Relaxed point defects in ZrMgN2 (I41/amd)

Each is one defect in a periodic cell, named by the atoms that it adds and removes. Nearby atoms may have rearranged, and its site needn't be the most stable one. Unless it was free, the lattice is the bulk crystal's, which may come from another functional.

One N vacancy (Mg20N39Zr20), relaxed in r2SCAN:
79
Lattice="-8.9147 4.4574 0 -4.4574 -8.9147 0 -4.4574 -17.8294 9.2087" pbc="T T T"
Mg -6.673 -6.691 0.016
Mg -11.153 -2.236 0.014
Mg -6.687 -2.23 0.001
Mg -2.217 -2.221 0.018
Zr -4.463 0.004 0
Mg -6.698 2.235 0.019
N -8.914 -6.687 0.093
N -4.456 -6.706 0.114
N -8.915 -2.227 0.093
N -4.456 -2.232 0.09
N -8.914 2.249 0.118
N -13.376 -8.908 2.215
N -8.919 -8.913 2.215
N -8.91 -4.458 2.216
N -4.454 -4.463 2.212
Zr -8.918 -11.132 2.302
Mg -11.135 -8.923 2.303
Mg -6.718 -8.915 2.293
Zr -13.373 -6.786 2.323
Zr -8.915 -6.686 2.302
Zr -4.457 -6.586 2.32
Mg -11.11 -4.457 2.295
Mg -2.229 -4.457 2.306
Mg -6.694 -4.448 2.302
Zr -8.911 -2.24 2.304
N -6.677 -11.133 2.389
N -11.153 -6.675 2.389
N -6.675 -6.696 2.388
N -2.237 -6.694 2.388
N -6.686 -2.228 2.387
N -8.915 -15.622 4.5
N -13.373 -11.147 4.515
N -8.913 -11.141 4.513
N -4.458 -11.123 4.503
N -8.914 -6.685 4.515
Zr -6.683 -15.609 4.606
Mg -13.365 -13.374 4.598
Mg -8.911 -13.361 4.625
Mg -4.459 -13.382 4.63
Zr -11.142 -11.142 4.606
Zr -6.691 -11.135 4.609
Mg -8.919 -8.913 4.606
Zr -11.141 -6.679 4.607
Zr -6.686 -6.697 4.606
N -6.686 -17.829 4.7
N -11.139 -13.373 4.692
N -6.686 -13.371 4.69
N -11.147 -8.912 4.691
N -6.686 -8.914 4.701
Mg -4.46 -8.915 4.722
N -11.144 -20.058 6.819
N -15.601 -15.599 6.815
N -11.143 -15.601 6.815
N -6.686 -15.603 6.815
N -11.143 -11.145 6.813
Mg -8.916 -20.059 6.924
Zr -15.599 -17.827 6.904
Zr -11.154 -17.826 6.919
Zr -6.698 -17.829 6.91
Mg -13.372 -15.606 6.891
Mg -8.914 -15.601 6.931
Zr -11.119 -13.374 6.896
Zr -6.687 -13.375 6.905
Mg -13.37 -11.139 6.892
Mg -8.915 -11.142 6.909
N -13.374 -17.825 6.999
N -8.913 -17.83 6.995
N -13.369 -13.374 7.005
N -8.915 -13.376 6.993
N -4.457 -13.374 6.992
N -15.604 -22.287 9.125
N -11.142 -22.288 9.118
N -15.601 -17.83 9.119
N -11.146 -17.83 9.121
N -6.682 -17.83 9.126
Zr -13.365 -13.372 9.124
Zr -13.365 -22.289 9.208
Zr -8.912 -22.274 9.189
Zr -13.38 -17.842 9.194
